Relaxed surfaces of TlAuGeTe3 (I422)

Miller indices refer to the conventional cell with roughly a = 8.7 Å, c = 21.4 Å. A slab's termination, or an adsorbate's site, needn't be the most stable one. Unless it was free, the lattice is the bulk crystal's, which may come from another functional.

A (100) slab (12 Au, 12 Ge, 36 Te and 12 Tl atoms), relaxed in r2SCAN:
72
Lattice="8.6686 0 0 0 21.3089 0 0 0 26.1815" pbc="T T F"
Te 5.708 2.178 7.187
Te 2.96 19.131 7.187
Te 5.739 8.538 7.285
Te 2.929 12.771 7.285
Au 4.334 0 7.438
Te 2.886 5.324 7.446
Te 5.783 15.984 7.446
Tl 8.526 3.279 8.835
Ge 4.264 3.551 8.804
Ge 4.236 7.117 8.813
Tl 8.519 7.201 8.818
Tl 0.149 14.107 8.818
Ge 4.432 14.192 8.813
Ge 4.404 17.758 8.804
Tl 0.143 18.03 8.835
Au 5.829 10.558 8.902
Au 2.84 10.75 8.902
Te 5.67 5.34 10.195
Te 2.998 15.968 10.195
Te 2.668 8.578 10.317
Te 6.001 12.731 10.317
Au 4.334 0 10.382
Te 2.776 2.083 10.378
Te 5.892 19.226 10.378
Te 7.153 8.557 11.512
Te 1.516 12.751 11.512
Te 7.087 2.116 11.595
Au 0 10.654 11.587
Te 1.581 19.193 11.595
Te 1.35 5.332 11.653
Te 7.319 15.977 11.653
Au 1.486 0 13.091
Au 7.182 0 13.091
Ge 0 3.565 13.091
Tl 4.334 3.551 13.091
Ge 0 7.108 13.091
Tl 4.334 7.333 13.091
Tl 4.334 13.976 13.091
Ge 0 14.201 13.091
Ge 0 17.743 13.091
Tl 4.334 17.758 13.091
Te 7.319 5.332 14.529
Te 1.35 15.977 14.529
Te 1.581 2.116 14.586
Au 0 10.654 14.595
Te 7.087 19.193 14.586
Te 1.516 8.557 14.669
Te 7.153 12.751 14.669
Au 4.334 0 15.8
Te 5.892 2.083 15.803
Te 2.776 19.226 15.803
Te 6.001 8.578 15.864
Te 2.668 12.731 15.864
Te 2.998 5.34 15.987
Te 5.67 15.968 15.987
Tl 0.143 3.279 17.346
Au 2.84 10.558 17.28
Au 5.829 10.75 17.28
Tl 8.526 18.03 17.346
Ge 4.404 3.551 17.377
Ge 4.432 7.117 17.369
Tl 0.149 7.201 17.364
Tl 8.519 14.107 17.364
Ge 4.236 14.192 17.369
Ge 4.264 17.758 17.377
Au 4.334 0 18.744
Te 5.783 5.324 18.735
Te 2.886 15.984 18.735
Te 2.929 8.538 18.896
Te 5.739 12.771 18.896
Te 2.96 2.178 18.995
Te 5.708 19.131 18.995

A (110) slab (8 Au, 8 Ge, 24 Te and 8 Tl atoms), relaxed in r2SCAN with the first 14 atoms held:
48
Lattice="12.2918 0 0 -6.1785 10.6261 0 0 0 26.6592" pbc="T T F"
Au 0.999 1.737 11.326
Au 5.114 8.889 11.326
Te -3.089 5.313 12.226
Te 3.333 1.586 12.438
Te 2.78 9.04 12.438
Tl 9.258 1.745 13.33
Tl 5.973 3.635 13.33
Tl 0.14 6.991 13.33
Tl -3.145 8.881 13.33
Te -0.305 3.679 14.221
Te 6.418 6.948 14.221
Te 6.146 0 14.433
Au 0.999 1.737 15.333
Au 5.114 8.889 15.333
Tl 6.134 3.41 7.501
Tl -0.021 7.216 7.501
Te 3.4 1.593 8.112
Te 2.713 9.033 8.112
Te -3.089 5.313 8.327
Au 2.136 3.56 9.225
Au 3.977 7.066 9.225
Te 10.94 1.795 10.232
Te 5.337 5.068 10.171
Te 0.776 5.558 10.171
Te -4.827 8.831 10.232
Ge 4.602 0.888 10.28
Te 7.129 1.704 10.277
Ge -1.566 4.37 10.26
Ge 7.679 6.257 10.26
Te -1.016 8.923 10.277
Ge 1.511 9.738 10.28
Te 9.988 0.26 16.355
Ge 4.627 0.947 16.39
Te 8.23 3.602 16.383
Ge -1.535 4.435 16.392
Ge 7.648 6.192 16.392
Te -2.117 7.024 16.383
Ge 1.487 9.679 16.39
Te -3.875 10.366 16.355
Te 4.431 3.518 16.496
Te 1.683 7.108 16.496
Au 2.003 3.579 17.406
Au 4.11 7.047 17.406
Te 6.146 0 18.336
Te -0.31 3.832 18.569
Te 6.423 6.794 18.569
Tl 9.277 1.878 19.097
Tl -3.164 8.749 19.097

A (211) slab (12 Au, 12 Ge, 36 Te and 12 Tl atoms), relaxed in r2SCAN with the first 33 atoms held:
72
Lattice="12.2918 0 0 3.1218 17.0772 0 0 0 27.2404" pbc="T T F"
Ge 1.543 5.229 11.385
Tl 9.212 13.747 11.377
Te 6.972 5.794 11.633
Te 11.499 6.304 11.829
Ge 4.635 6.889 12.024
Au 7.178 9.778 11.998
Au 10.234 4.057 12.071
Tl 12.497 15.511 12.056
Te 2.845 13.278 12.152
Te 8.931 1.846 12.412
Te 4.804 9.33 12.932
Te 13.303 9.431 13.001
Au 5.179 13.02 13.245
Tl 2.916 1.566 13.26
Au 8.236 7.299 13.318
Ge 10.778 10.188 13.292
Te 3.089 5.355 13.535
Te 9.268 16.681 13.688
Tl 6.201 3.33 13.938
Ge 13.87 11.848 13.931
Te 11.346 12.605 14.222
Te 7.553 12.726 14.238
Te 12.568 3.159 14.828
Te 9.54 8.713 15.053
Tl 12.269 6.588 15.191
Ge 7.722 15.147 15.199
Te 13.15 15.712 15.447
Te 5.385 16.222 15.643
Au 10.234 2.619 15.812
Ge 10.814 16.807 15.838
Tl 3.262 8.352 15.87
Au 4.121 13.975 15.885
Te 5.902 6.119 15.966
Te 3.31 0.276 7.424
Te 3.942 13.001 7.971
Te 9.002 3.192 8.396
Au 4.098 17.042 8.469
Ge 14.058 14.041 8.781
Te 13.918 16.551 9.078
Te 10.176 16.557 9.301
Te 12.171 12.537 9.379
Ge 4.579 0.291 9.624
Au 11.288 2.9 9.561
Tl 12.334 8.798 9.658
Au 5.13 14.535 9.698
Te 3.076 6.78 9.904
Ge 7.645 1.915 10.134
Tl 2.93 10.74 10.134
Te 1.448 2.83 10.411
Te 5.16 2.726 10.471
Te 9.527 10.302 11.029
Te 6.505 15.886 11.443
Te 2.771 11.796 16.252
Te 7.876 2.158 16.777
Te 4.063 2.291 16.853
Au 8.245 5.791 17.028
Au 11.37 0.151 17.084
Ge 1.524 3.087 17.108
Tl 9.383 11.189 17.125
Te 9.253 15.3 17.375
Tl 12.402 13.253 17.532
Ge 4.59 4.759 17.759
Te 12.496 9.515 17.945
Te 2.083 5.48 18.044
Te 10.635 5.475 17.993
Ge 10.672 7.96 18.551
Tl 6.019 16.705 18.753
Te 0.297 1.612 18.851
Tl 6.276 1.553 19.494
Au 7.26 6.724 19.649
Te 8.638 8.915 19.672
Te 5.694 4.71 20.091

A (101) slab (8 Au, 8 Ge, 24 Te and 8 Tl atoms), relaxed in r2SCAN with the first 24 atoms held:
48
Lattice="8.6686 0 0 -4.3343 11.5023 0 0 0 30.8724" pbc="T T F"
Te -1.517 9.593 11.665
Ge 4.334 3.32 12.112
Tl 0 3.36 12.128
Te 5.721 1.145 12.725
Te 2.778 9.118 12.833
Au 2.834 6.603 13.447
Au 5.835 6.603 13.447
Te 2.778 4.087 14.061
Te 1.387 0.557 14.17
Tl 0 9.845 14.766
Ge 4.334 9.885 14.783
Te 7.152 3.612 15.23
Te -2.778 7.975 15.643
Ge 0 1.687 16.127
Au 0 5.535 16.072
Tl 4.334 1.853 16.194
Te 2.947 11.014 16.739
Te 1.517 7.5 16.811
Te 1.517 2.439 18.113
Te -1.387 10.427 18.185
Tl 4.334 8.086 18.73
Ge 0 8.252 18.797
Au 0 4.404 18.852
Te 5.891 1.964 19.281
Te -1.096 6.693 7.065
Tl 4.991 4.494 8.137
Au 0.113 8.715 8.134
Te -0.94 2.663 8.313
Ge -0.034 4.962 8.522
Te 1.411 10.874 8.721
Te 2.956 2.204 10.158
Te 1.654 5.722 10.278
Tl 4.169 11.478 10.653
Ge 4.319 0.021 10.762
Au 0.097 7.708 10.908
Te 5.921 5.213 11.274
Te -1.48 6.321 19.747
Ge 4.342 0.054 20.137
Tl 0.119 0.138 20.179
Te 1.407 9.398 20.715
Te 2.536 5.795 20.889
Au 2.741 3.252 21.361
Au 5.722 3.404 21.425
Te 2.872 0.781 22.124
Ge 4.447 6.543 22.384
Te 5.217 8.883 22.497
Tl -0.548 7.188 22.804
Te 5.8 4.797 23.605
